Relaxed structures from a DFT study of these cases:
- tetrakis(dimethylamido)hafnium adsorbed on a full inhibitor layer of butanethiol (bound by BuSH → C4H9S* + ½ H2; 6.1 per nm²) on bare Cu(111)
- the reaction [C4H9S]* + Hf(NMe2)4 → NMe2* + [C4H9S]Hf(NMe2)3 (Hf(NMe2)4 = tetrakis(dimethylamido)hafnium) at a full inhibitor layer of butanethiol (bound by BuSH → C4H9S* + ½ H2; 6.1 per nm²) on bare Cu(111)
- the reaction Hf(NMe2)4 → C8H23HfN4* + H* (by C-H scission; Hf(NMe2)4 = tetrakis(dimethylamido)hafnium) at a full inhibitor layer of butanethiol (bound by BuSH → C4H9S* + ½ H2; 6.1 per nm²) on bare Cu(111)
- the reaction Hf(NMe2)4 → Hf(NMe2)3* + NMe2* (Hf(NMe2)4 = tetrakis(dimethylamido)hafnium) at a full inhibitor layer of butanethiol (bound by BuSH → C4H9S* + ½ H2; 6.1 per nm²) on bare Cu(111)
- tetrakis(dimethylamido)hafnium adsorbed on a full inhibitor layer of butanethiol (bound by BuSH → C4H9S* + ½ H2; 6.1 per nm²), less one molecule per cell, on bare Cu(111)
- the reaction Hf(NMe2)4 → C8H23HfN4* + H* (by C-H scission; Hf(NMe2)4 = tetrakis(dimethylamido)hafnium) at a full inhibitor layer of butanethiol (bound by BuSH → C4H9S* + ½ H2; 6.1 per nm²), less one molecule per cell, on bare Cu(111)
- the reaction [C4H9S]* + Hf(NMe2)4 → NMe2* + [C4H9S]Hf(NMe2)3 (Hf(NMe2)4 = tetrakis(dimethylamido)hafnium) at a full inhibitor layer of butanethiol (bound by BuSH → C4H9S* + ½ H2; 6.1 per nm²), less one molecule per cell, on bare Cu(111)
- the reaction Hf(NMe2)4 → Hf(NMe2)3* + NMe2* (Hf(NMe2)4 = tetrakis(dimethylamido)hafnium) at a full inhibitor layer of butanethiol (bound by BuSH → C4H9S* + ½ H2; 6.1 per nm²), less one molecule per cell, on bare Cu(111)

They can include metastable forms and reference structures, such as a clean host or a free molecule. Learned potentials proposed many of the starting structures, and made any amorphous part.

A slab (C44Cu108H105HfN4S9), relaxed in r2SCAN+rVV10 with the first 54 atoms held:
271
Lattice="13.0813 0 0 -6.5407 11.3288 0 0 0 35" pbc="T T F"
Cu 2.907 0 6
Cu 7.267 0 6
Cu 11.628 0 6
Cu 0.727 1.259 6
Cu 5.087 1.259 6
Cu 9.448 1.259 6
Cu -1.454 2.518 6
Cu 2.907 2.518 6
Cu 7.267 2.518 6
Cu 0.727 3.776 6
Cu 5.087 3.776 6
Cu 9.448 3.776 6
Cu -1.454 5.035 6
Cu 2.907 5.035 6
Cu 7.267 5.035 6
Cu -3.634 6.294 6
Cu 0.727 6.294 6
Cu 5.087 6.294 6
Cu -1.454 7.553 6
Cu 2.907 7.553 6
Cu 7.267 7.553 6
Cu -3.634 8.811 6
Cu 0.727 8.811 6
Cu 5.087 8.811 6
Cu -5.814 10.07 6
Cu -1.453 10.07 6
Cu 2.907 10.07 6
Cu 1.454 0 8.055
Cu 5.814 0 8.055
Cu 10.174 0 8.055
Cu -0.727 1.259 8.055
Cu 3.634 1.259 8.055
Cu 7.994 1.259 8.055
Cu 1.454 2.518 8.055
Cu 5.814 2.518 8.055
Cu 10.174 2.518 8.055
Cu -0.727 3.776 8.055
Cu 3.634 3.776 8.055
Cu 7.994 3.776 8.055
Cu -2.907 5.035 8.055
Cu 1.454 5.035 8.055
Cu 5.814 5.035 8.055
Cu -0.727 6.294 8.055
Cu 3.634 6.294 8.055
Cu 7.994 6.294 8.055
Cu -2.907 7.553 8.055
Cu 1.454 7.553 8.055
Cu 5.814 7.553 8.055
Cu -5.087 8.811 8.055
Cu -0.727 8.811 8.055
Cu 3.634 8.811 8.055
Cu -2.907 10.07 8.055
Cu 1.454 10.07 8.055
Cu 5.814 10.07 8.055
Cu 2.167 1.251 10.133
Cu 6.528 1.251 10.132
Cu 10.888 1.251 10.135
Cu -0.004 2.517 10.094
Cu 4.357 2.517 10.093
Cu 8.718 2.518 10.093
Cu 2.18 3.759 10.097
Cu 6.538 3.76 10.094
Cu 10.9 3.758 10.097
Cu -0.013 5.026 10.132
Cu 4.344 5.028 10.137
Cu 8.707 5.026 10.136
Cu -2.184 6.292 10.094
Cu 2.178 6.294 10.094
Cu 6.536 6.294 10.094
Cu -0.001 7.534 10.092
Cu 4.359 7.536 10.094
Cu 8.721 7.533 10.094
Cu -2.194 8.803 10.13
Cu 2.167 8.803 10.136
Cu 6.53 8.803 10.131
Cu -4.363 10.07 10.092
Cu -0.003 10.071 10.091
Cu 4.357 10.07 10.093
Cu -2.181 11.312 10.093
Cu 2.18 11.311 10.094
Cu 6.54 11.31 10.096
Cu 0.735 1.252 12.147
Cu 5.095 1.254 12.146
Cu 9.454 1.254 12.146
Cu 2.917 2.558 12.15
Cu 7.275 2.562 12.143
Cu 0.737 3.72 12.143
Cu 5.092 3.724 12.145
Cu 9.454 3.724 12.149
Cu -1.444 5.029 12.15
Cu 7.273 5.031 12.149
Cu 0.739 6.339 12.143
Cu 5.092 6.337 12.148
Cu -1.444 7.498 12.14
Cu 2.914 7.504 12.149
Cu 7.278 7.499 12.144
Cu -3.627 8.806 12.144
Cu 0.73 8.808 12.143
Cu 5.101 8.808 12.141
Cu -5.802 10.111 12.148
Cu -1.442 10.113 12.141
Cu -3.623 11.275 12.142
Cu 0.738 11.277 12.144
Cu 5.095 11.276 12.147
Cu -1.446 2.557 12.151
Cu 2.907 5.032 12.154
Cu -3.626 6.334 12.15
Cu 2.915 10.109 12.15
S 3.575 1.249 13.917
S 7.926 1.257 13.913
S 12.307 1.251 13.918
S 1.355 5.027 13.922
S 5.748 5.024 13.914
S 10.128 5.029 13.919
S -0.815 8.802 13.914
S 3.611 8.804 13.917
S 7.936 8.803 13.919
H 9.746 0.377 15.225
H -3.334 7.934 15.246
H 1.006 7.896 15.204
H -3.348 9.704 15.242
H 1.034 9.667 15.193
H 1.013 0.373 15.27
H 5.377 0.386 15.261
C 9.095 1.247 15.349
H 1.014 2.144 15.259
H 9.71 2.147 15.262
H 5.361 2.156 15.251
H 3.147 4.132 15.26
H 7.514 4.114 15.273
H -1.198 4.154 15.313
H -1.191 5.924 15.29
H 3.155 5.903 15.261
H 7.542 5.885 15.267
H 5.409 7.928 15.256
C 0.39 8.792 15.316
H 5.397 9.699 15.256
C 0.38 1.259 15.366
C 4.735 1.266 15.359
C -1.83 5.042 15.391
C 2.518 5.02 15.362
C 6.894 5.01 15.367
C -3.974 8.814 15.352
C 4.77 8.809 15.36
H 7.667 0.312 16.645
C 8.309 1.201 16.644
C -0.367 8.813 16.63
H 3.297 0.384 16.686
H 12.008 0.395 16.686
C -0.41 1.267 16.66
C 3.95 1.264 16.657
H -1.068 2.145 16.681
H 3.282 2.134 16.68
H 7.63 2.061 16.689
H 1.065 4.15 16.683
H 5.415 4.167 16.675
H 9.778 4.187 16.7
C 1.726 5.024 16.657
C 6.091 5.03 16.653
C -2.643 5.063 16.671
H -3.305 5.938 16.667
H 1.065 5.899 16.674
H 5.444 5.916 16.661
H 3.332 7.924 16.684
H 7.682 7.928 16.689
H -1.048 7.955 16.671
C -4.748 8.809 16.655
C 3.985 8.805 16.658
H -5.416 9.678 16.685
H -1.005 9.704 16.667
H 3.318 9.674 16.681
H 5.529 0.416 17.85
H 9.906 0.353 17.814
H 1.188 7.899 17.806
H -3.169 7.952 17.842
C 0.555 8.793 17.844
H 1.242 9.644 17.793
H -3.183 9.698 17.84
H 1.136 0.389 17.874
C 9.199 1.188 17.883
C 0.483 1.268 17.897
C 4.851 1.276 17.889
H 1.152 2.135 17.862
H 9.813 2.096 17.901
H 5.495 2.162 17.857
H 7.604 4.136 17.9
H -1.115 4.208 17.924
H 3.271 4.152 17.878
C 2.617 5.032 17.895
C 6.968 5.029 17.901
C -1.771 5.087 17.923
H 3.286 5.899 17.855
H 7.655 5.882 17.861
H -1.101 5.955 17.883
H 5.558 7.949 17.853
C -3.838 8.82 17.88
C 4.885 8.814 17.89
H 5.536 9.695 17.857
H 7.814 0.154 19.196
C 8.398 1.078 19.172
C -0.314 1.287 19.196
C 4.068 1.255 19.195
C -2.585 5.125 19.211
C 1.819 5.058 19.193
C 6.157 5.082 19.189
H 1.183 5.947 19.245
H 5.522 5.973 19.219
H -0.888 7.966 19.235
C -4.613 8.814 19.19
C -0.214 8.824 19.156
C 4.1 8.802 19.195
H -0.829 9.726 19.233
H 3.441 0.361 19.265
H 12.116 0.411 19.273
H 7.693 1.909 19.268
H 3.407 2.123 19.274
H -0.953 2.173 19.251
H 1.165 4.185 19.274
H 5.502 4.211 19.281
H 9.834 4.257 19.284
H -3.214 6.019 19.254
H 3.462 7.916 19.264
H 7.826 7.931 19.264
H -5.259 9.693 19.271
H 3.451 9.678 19.273
H 0.456 8.803 20.019
H 9.045 1.089 20.052
H 0.342 1.294 20.069
H 4.736 1.263 20.06
H -1.946 5.129 20.096
H 2.475 5.067 20.067
H 6.806 5.105 20.066
H -3.941 8.811 20.052
H 4.767 8.801 20.061
H 8.29 3.387 20.977
H -0.322 6.556 21.216
H 10.769 2.841 21.255
H -1.832 8.573 21.405
H 8.327 6.72 21.586
C 8.27 3.481 22.073
H 6.658 6.684 22.168
H 7.596 8.192 22.232
C 10.596 2.983 22.333
H 7.472 4.179 22.337
C -0.492 6.412 22.293
C 7.656 7.101 22.371
H 7.996 2.492 22.473
H -0.394 5.34 22.496
C -1.922 8.325 22.472
N 9.539 3.933 22.598
N -1.787 6.904 22.712
H 10.367 1.994 22.759
H -1.54 3.313 22.778
H 0.328 6.922 22.822
H -2.895 8.683 22.82
H -1.146 8.9 23.001
Hf -3.203 5.703 23.563
N 8.146 6.74 23.687
H 6.281 6.816 24.675
H 7.214 8.318 24.736
C 7.301 7.222 24.751
N -2.544 5.244 25.431
H 9.5 3.421 25.533
H -1.334 6.946 25.652
H 7.711 6.928 25.718
C 10.175 4.031 26.137
C -1.621 6.05 26.206
H 11.061 3.421 26.372
H -0.703 5.493 26.446
H 9.673 4.251 27.09
H -2.064 6.369 27.161

A slab (C44Cu108H105HfN4S9), relaxed in r2SCAN+rVV10 with the first 54 atoms held:
271
Lattice="13.0813 0 0 -6.5407 11.3288 0 0 0 35" pbc="T T F"
Cu 2.907 0 6
Cu 7.267 0 6
Cu 11.628 0 6
Cu 0.727 1.259 6
Cu 5.087 1.259 6
Cu 9.448 1.259 6
Cu -1.454 2.518 6
Cu 2.907 2.518 6
Cu 7.267 2.518 6
Cu 0.727 3.776 6
Cu 5.087 3.776 6
Cu 9.448 3.776 6
Cu -1.454 5.035 6
Cu 2.907 5.035 6
Cu 7.267 5.035 6
Cu -3.634 6.294 6
Cu 0.727 6.294 6
Cu 5.087 6.294 6
Cu -1.454 7.553 6
Cu 2.907 7.553 6
Cu 7.267 7.553 6
Cu -3.634 8.811 6
Cu 0.727 8.811 6
Cu 5.087 8.811 6
Cu -5.814 10.07 6
Cu -1.453 10.07 6
Cu 2.907 10.07 6
Cu 1.454 0 8.055
Cu 5.814 0 8.055
Cu 10.174 0 8.055
Cu -0.727 1.259 8.055
Cu 3.634 1.259 8.055
Cu 7.994 1.259 8.055
Cu 1.454 2.518 8.055
Cu 5.814 2.518 8.055
Cu 10.174 2.518 8.055
Cu -0.727 3.776 8.055
Cu 3.634 3.776 8.055
Cu 7.994 3.776 8.055
Cu -2.907 5.035 8.055
Cu 1.454 5.035 8.055
Cu 5.814 5.035 8.055
Cu -0.727 6.294 8.055
Cu 3.634 6.294 8.055
Cu 7.994 6.294 8.055
Cu -2.907 7.553 8.055
Cu 1.454 7.553 8.055
Cu 5.814 7.553 8.055
Cu -5.087 8.811 8.055
Cu -0.727 8.811 8.055
Cu 3.634 8.811 8.055
Cu -2.907 10.07 8.055
Cu 1.454 10.07 8.055
Cu 5.814 10.07 8.055
Cu 2.167 1.249 10.131
Cu 6.527 1.249 10.131
Cu 10.889 1.248 10.132
Cu -0.002 2.516 10.092
Cu 4.358 2.516 10.091
Cu 8.719 2.515 10.091
Cu 2.18 3.758 10.093
Cu 6.54 3.757 10.092
Cu 10.901 3.757 10.092
Cu -0.013 5.025 10.131
Cu 4.347 5.026 10.131
Cu 8.708 5.025 10.13
Cu -2.182 6.292 10.09
Cu 2.179 6.293 10.092
Cu 6.539 6.293 10.091
Cu 0 7.533 10.09
Cu 4.36 7.535 10.091
Cu 8.721 7.534 10.092
Cu -2.193 8.801 10.13
Cu 2.169 8.802 10.13
Cu 6.529 8.802 10.131
Cu -4.362 10.069 10.091
Cu -0.002 10.069 10.089
Cu 4.359 10.069 10.091
Cu -2.181 11.31 10.092
Cu 2.18 11.31 10.092
Cu 6.54 11.31 10.094
Cu 0.734 1.251 12.145
Cu 5.093 1.252 12.144
Cu 9.454 1.25 12.144
Cu -1.444 2.555 12.143
Cu 2.917 2.557 12.142
Cu 7.277 2.556 12.142
Cu 0.736 3.72 12.142
Cu 5.096 3.72 12.14
Cu 9.457 3.719 12.14
Cu -1.447 5.026 12.143
Cu 2.913 5.028 12.145
Cu 7.273 5.028 12.142
Cu -3.624 6.333 12.141
Cu 0.737 6.332 12.142
Cu 5.097 6.336 12.138
Cu -1.443 7.496 12.138
Cu 2.916 7.499 12.143
Cu 7.279 7.498 12.143
Cu -3.626 8.804 12.144
Cu 0.734 8.804 12.137
Cu 5.099 8.805 12.141
Cu -5.801 10.108 12.144
Cu -1.442 10.11 12.138
Cu 2.917 10.107 12.143
Cu -3.623 11.274 12.142
Cu 0.737 11.273 12.141
Cu 5.097 11.273 12.145
S 3.567 1.247 13.914
S 7.929 1.248 13.913
S 12.296 1.246 13.916
S 1.389 5.024 13.913
S 5.741 5.024 13.906
S 10.106 5.025 13.91
S -0.793 8.799 13.904
S 3.595 8.797 13.911
S 7.937 8.798 13.918
H 5.358 0.34 15.245
H 9.733 0.371 15.249
H 7.53 4.11 15.235
H -3.341 7.896 15.235
H 1.013 7.898 15.218
H 1.026 9.67 15.22
H 0.999 0.335 15.253
H 1.011 2.107 15.268
H 5.367 2.111 15.26
H 9.717 2.142 15.255
H -1.186 4.136 15.254
H 3.174 4.133 15.262
C 6.9 4.997 15.349
H -1.185 5.907 15.256
H 3.175 5.904 15.266
H 7.537 5.882 15.261
H 5.361 7.876 15.266
C 0.388 8.789 15.329
H 5.402 9.647 15.257
H -3.346 9.667 15.263
C 0.372 1.225 15.363
C 4.729 1.228 15.356
C 9.092 1.251 15.356
C -1.819 5.022 15.356
C 2.541 5.019 15.364
C -3.976 8.778 15.356
C 4.749 8.777 15.362
C -2.61 5.02 16.65
C 6.109 4.979 16.643
C -0.384 8.794 16.634
H 3.283 0.348 16.677
H 12.004 0.346 16.68
H 7.664 0.352 16.683
C -0.415 1.219 16.66
C 3.947 1.22 16.656
C 8.307 1.24 16.654
H -1.072 2.097 16.691
H 3.291 2.099 16.692
H 7.63 2.102 16.677
H 1.094 4.137 16.683
H 5.443 4.108 16.65
H 9.807 4.147 16.668
C 1.748 5.017 16.658
H -3.267 5.898 16.678
H 1.081 5.888 16.677
H 5.455 5.859 16.683
H -1.047 7.921 16.669
H 3.277 7.943 16.683
H 7.676 7.875 16.681
C -4.75 8.755 16.661
C 3.953 8.805 16.653
H -5.415 9.626 16.706
H -1.041 9.672 16.665
H 3.308 9.693 16.66
H 5.511 0.333 17.839
H 9.853 2.148 17.847
H -1.061 4.128 17.849
H 7.669 4.081 17.824
H -3.165 7.88 17.828
H 1.174 7.908 17.827
H 1.204 9.655 17.806
H 1.143 0.333 17.855
H 9.886 0.402 17.854
C 0.485 1.209 17.893
C 4.852 1.207 17.885
C 9.208 1.262 17.886
H 1.149 2.08 17.864
H 5.515 2.079 17.855
H 3.307 4.159 17.869
C 7.003 4.95 17.878
C -1.716 5.007 17.886
C 2.64 5.029 17.895
H 7.66 5.827 17.874
H -1.047 5.876 17.861
H 3.297 5.906 17.861
H 5.471 7.918 17.903
C -3.84 8.742 17.886
C 0.528 8.793 17.856
C 4.834 8.811 17.9
H -3.192 9.626 17.867
H 5.52 9.665 17.854
C -0.3 1.205 19.199
C 4.074 1.196 19.194
C 8.426 1.253 19.193
H 5.569 4.019 19.219
H 9.9 4.145 19.24
C 6.207 4.907 19.176
C -2.506 5.005 19.188
C 1.848 5.03 19.197
H 7.827 7.809 19.243
H -0.925 7.965 19.238
C -4.619 8.698 19.195
C -0.249 8.822 19.163
C 4.021 8.873 19.187
H -0.864 9.725 19.236
H 3.375 9.755 19.202
H 3.429 0.315 19.263
H 12.138 0.322 19.271
H 7.798 0.36 19.271
H -0.945 2.086 19.274
H 3.432 2.078 19.278
H 7.766 2.123 19.265
H 1.206 4.147 19.269
H 5.557 5.782 19.269
H -3.119 5.908 19.279
H 1.2 5.91 19.263
H 3.377 7.995 19.29
H -5.274 9.57 19.29
H 6.866 4.889 20.046
H 0.416 8.8 20.03
H 0.366 1.203 20.065
H 4.745 1.187 20.057
H 9.094 1.267 20.058
H -1.845 4.964 20.056
H 2.509 5.036 20.066
H -3.957 8.677 20.065
H 4.667 8.918 20.067
H 6.251 7.513 21.014
H -0.981 6.872 21.393
H -1.897 9.228 21.417
H 8.952 5.34 21.576
H 7.165 9.798 21.719
H 7.938 3.99 22.11
C 6.288 7.258 22.084
H 9.709 3.865 22.185
H 6.425 6.176 22.163
C 8.859 4.55 22.336
C -1.213 6.826 22.467
H 5.3 7.5 22.507
C -2.052 9.073 22.495
H -1.441 5.787 22.718
C 7.14 9.393 22.743
N -2.321 7.688 22.818
N 7.347 7.961 22.771
H -2.884 9.715 22.801
H -0.295 7.109 23.007
H -1.15 9.439 23.011
H 6.167 9.668 23.18
H -5.17 9.91 23.324
N 8.842 5.115 23.67
Hf -4.091 7.133 23.666
H 7.794 3.531 24.596
H 9.557 3.395 24.667
C 8.723 4.112 24.7
N -4.047 7.824 25.577
H 8.721 4.583 25.684
H 6.943 7.686 25.742
H -1.982 8.148 25.728
C 7.811 7.992 26.335
C -2.888 8.256 26.328
H 7.657 9.04 26.634
H -2.972 9.312 26.631
H -2.759 7.668 27.249
H 7.817 7.389 27.255

A slab (C40Cu108H96HfN4S8), relaxed in r2SCAN+rVV10 with the first 54 atoms held:
257
Lattice="13.0813 0 0 -6.5407 11.3288 0 0 0 32.5" pbc="T T F"
Cu 2.907 0 6
Cu 7.267 0 6
Cu 11.628 0 6
Cu 0.727 1.259 6
Cu 5.087 1.259 6
Cu 9.448 1.259 6
Cu -1.454 2.518 6
Cu 2.907 2.518 6
Cu 7.267 2.518 6
Cu 0.727 3.776 6
Cu 5.087 3.776 6
Cu 9.448 3.776 6
Cu -1.454 5.035 6
Cu 2.907 5.035 6
Cu 7.267 5.035 6
Cu -3.634 6.294 6
Cu 0.727 6.294 6
Cu 5.087 6.294 6
Cu -1.454 7.553 6
Cu 2.907 7.553 6
Cu 7.267 7.553 6
Cu -3.634 8.811 6
Cu 0.727 8.811 6
Cu 5.087 8.811 6
Cu -5.814 10.07 6
Cu -1.453 10.07 6
Cu 2.907 10.07 6
Cu 1.454 0 8.056
Cu 5.814 0 8.056
Cu 10.174 0 8.056
Cu -0.727 1.259 8.056
Cu 3.634 1.259 8.056
Cu 7.994 1.259 8.056
Cu 1.454 2.518 8.056
Cu 5.814 2.518 8.056
Cu 10.174 2.518 8.056
Cu -0.727 3.776 8.056
Cu 3.634 3.776 8.056
Cu 7.994 3.776 8.056
Cu -2.907 5.035 8.056
Cu 1.454 5.035 8.056
Cu 5.814 5.035 8.056
Cu -0.727 6.294 8.056
Cu 3.634 6.294 8.056
Cu 7.994 6.294 8.056
Cu -2.907 7.553 8.056
Cu 1.454 7.553 8.056
Cu 5.814 7.553 8.056
Cu -5.087 8.811 8.056
Cu -0.727 8.811 8.056
Cu 3.634 8.811 8.056
Cu -2.907 10.07 8.056
Cu 1.454 10.07 8.056
Cu 5.814 10.07 8.056
Cu 6.528 1.245 10.135
Cu 10.888 1.25 10.14
Cu 2.172 1.251 10.138
Cu -0.009 2.507 10.076
Cu 4.358 2.524 10.115
Cu 8.717 2.518 10.097
Cu 6.525 3.747 10.102
Cu 2.185 3.751 10.094
Cu 10.896 3.751 10.099
Cu -0.037 5.026 10.091
Cu 4.356 5.027 10.101
Cu 8.721 5.027 10.104
Cu -2.188 6.3 10.096
Cu 2.184 6.301 10.092
Cu 6.523 6.303 10.1
Cu -0.008 7.544 10.078
Cu 4.359 7.529 10.117
Cu 8.718 7.535 10.098
Cu -2.193 8.804 10.141
Cu 2.171 8.803 10.138
Cu 6.527 8.809 10.137
Cu -4.361 10.067 10.095
Cu 0.002 10.065 10.102
Cu 4.363 10.069 10.096
Cu -2.177 11.314 10.096
Cu 2.181 11.314 10.096
Cu 6.545 11.314 10.103
Cu 5.09 1.278 12.148
Cu 9.452 1.263 12.148
Cu 0.728 3.804 12.093
Cu -1.442 5.029 12.14
Cu 2.868 5.028 12.1
Cu 7.283 5.027 12.069
Cu 0.729 6.251 12.093
Cu 7.267 7.476 12.148
Cu -5.807 10.123 12.149
Cu 2.912 10.114 12.137
Cu -3.628 11.275 12.133
Cu 0.735 11.262 12.144
Cu 0.728 1.291 12.152
Cu -1.432 2.57 12.155
Cu 2.878 2.6 12.189
Cu 7.27 2.579 12.155
Cu 9.462 3.743 12.159
Cu 5.095 3.776 12.194
Cu -3.62 6.316 12.161
Cu 5.095 6.282 12.194
Cu -1.433 7.485 12.152
Cu 2.877 7.455 12.185
Cu -3.63 8.797 12.15
Cu 0.727 8.766 12.156
Cu 5.086 8.781 12.153
Cu -1.445 10.116 12.152
Cu 5.095 11.269 12.15
S 3.57 1.242 13.896
S 7.912 1.252 13.901
S 12.276 1.256 13.919
S -0.812 8.8 13.919
S 3.546 8.814 13.897
S 7.908 8.801 13.899
S 10.12 5.03 13.968
S 5.026 5.033 14.082
H 7.17 4.137 14.788
H 7.182 5.909 14.776
H -0.947 4.145 14.992
H -0.94 5.925 14.969
C 6.594 5.029 15.056
H 9.738 0.436 15.243
H 5.284 2.244 15.237
C -1.547 5.04 15.179
H -3.378 9.673 15.243
H 1.021 0.438 15.26
H 5.378 0.473 15.279
H 0.959 2.205 15.263
H 9.635 2.205 15.275
H 5.27 7.849 15.256
H -3.445 7.902 15.301
H 0.934 7.879 15.306
H 0.998 9.646 15.261
H 5.342 9.623 15.274
C 0.355 1.299 15.362
C 4.701 1.327 15.357
C 9.055 1.281 15.357
C -4.044 8.815 15.365
C 0.331 8.788 15.376
C 4.676 8.76 15.362
C 6.256 5.042 16.533
C 8.261 1.214 16.647
C 3.906 1.319 16.649
C -2.145 5.061 16.57
C 3.874 8.776 16.65
C -4.85 8.885 16.648
H -5.458 9.798 16.649
H 7.665 0.293 16.662
H 3.269 0.426 16.679
H 12.044 0.355 16.694
C -0.433 1.27 16.658
H 7.54 2.039 16.675
H -1.146 2.103 16.67
H 3.228 2.18 16.662
H 10.276 4.193 16.681
H -2.794 5.939 16.658
H 3.201 7.911 16.666
H -1.178 8.011 16.691
H 7.523 8.05 16.681
C -0.474 8.85 16.66
H 3.232 9.666 16.668
H -1.087 9.76 16.658
H 5.625 4.176 16.767
H 5.646 5.927 16.755
H 8.103 4.153 17.174
H 8.121 5.899 17.164
C 7.498 5.034 17.414
H -0.491 4.191 17.65
H -0.487 5.944 17.632
C -1.143 5.07 17.716
H 9.872 0.442 17.849
H 1.065 2.257 17.849
H -3.25 9.688 17.845
H 1.18 0.514 17.867
H 5.491 0.498 17.854
C 0.462 1.342 17.891
C 4.801 1.349 17.885
C 9.154 1.269 17.883
H 5.432 2.244 17.854
H 9.755 2.186 17.852
H -3.356 7.944 17.877
H 1.019 7.922 17.906
H 5.396 7.868 17.874
C 0.405 8.83 17.907
C 4.761 8.762 17.892
C -3.963 8.857 17.89
H 5.448 9.616 17.856
H 1.113 9.665 17.865
H 3.04 5.933 18.038
H 3.024 4.169 18.093
C 3.382 5.065 18.625
H 4.469 5.055 18.607
C 7.169 5.047 18.898
C -1.875 5.084 19.054
H -2.524 5.962 19.13
C 8.365 1.218 19.185
C -0.329 1.303 19.191
C 4.012 1.33 19.188
H 6.573 4.175 19.184
H 10.565 4.203 19.153
H 6.587 5.932 19.17
C 3.965 8.793 19.191
C -4.757 8.925 19.187
C -0.408 8.906 19.192
H 3.335 9.685 19.248
H -5.351 9.842 19.239
H -1.038 9.8 19.207
H 7.777 0.298 19.256
H 3.388 0.434 19.262
H 12.154 0.389 19.26
H 7.669 2.057 19.254
H -1.017 2.15 19.257
H 3.352 2.199 19.257
H 3.312 7.92 19.275
H -1.067 8.039 19.293
H 7.633 8.082 19.269
H 8.074 5.044 19.509
H 1.015 5.971 19.544
H 1.029 4.195 19.608
H -1.194 5.098 19.905
N 2.908 5.111 19.983
H 0.329 1.337 20.062
H 4.674 1.349 20.057
H 9.026 1.259 20.054
C 1.461 5.104 20.057
H 4.623 8.793 20.063
H -4.099 8.903 20.059
H 0.237 8.941 20.073
H 1.115 5.136 21.103
H 2.144 2.533 21.272
H 1.721 7.638 21.252
H 7.314 6.343 21.44
H 7.261 3.845 21.58
Hf 3.63 5.217 21.874
N 5.662 5.157 22.039
H 5.882 7.248 21.954
H 2.565 8.941 22.096
H 5.81 3.072 22.242
C 6.477 6.352 22.152
C 2.107 7.947 22.225
C 6.44 3.962 22.302
C 2.225 2.455 22.358
H 2.742 1.51 22.585
N 3.058 6.981 22.725
H 1.206 2.37 22.769
N 2.932 3.595 22.898
H 1.249 8.071 22.904
H 6.911 6.452 23.159
H 6.894 3.987 23.305
C 3.593 7.371 24.012
H 4.093 8.351 23.961
C 3.044 3.519 24.339
H 4.339 6.649 24.36
H 3.592 2.62 24.658
H 3.582 4.386 24.736
H 2.059 3.492 24.829
H 2.811 7.442 24.784
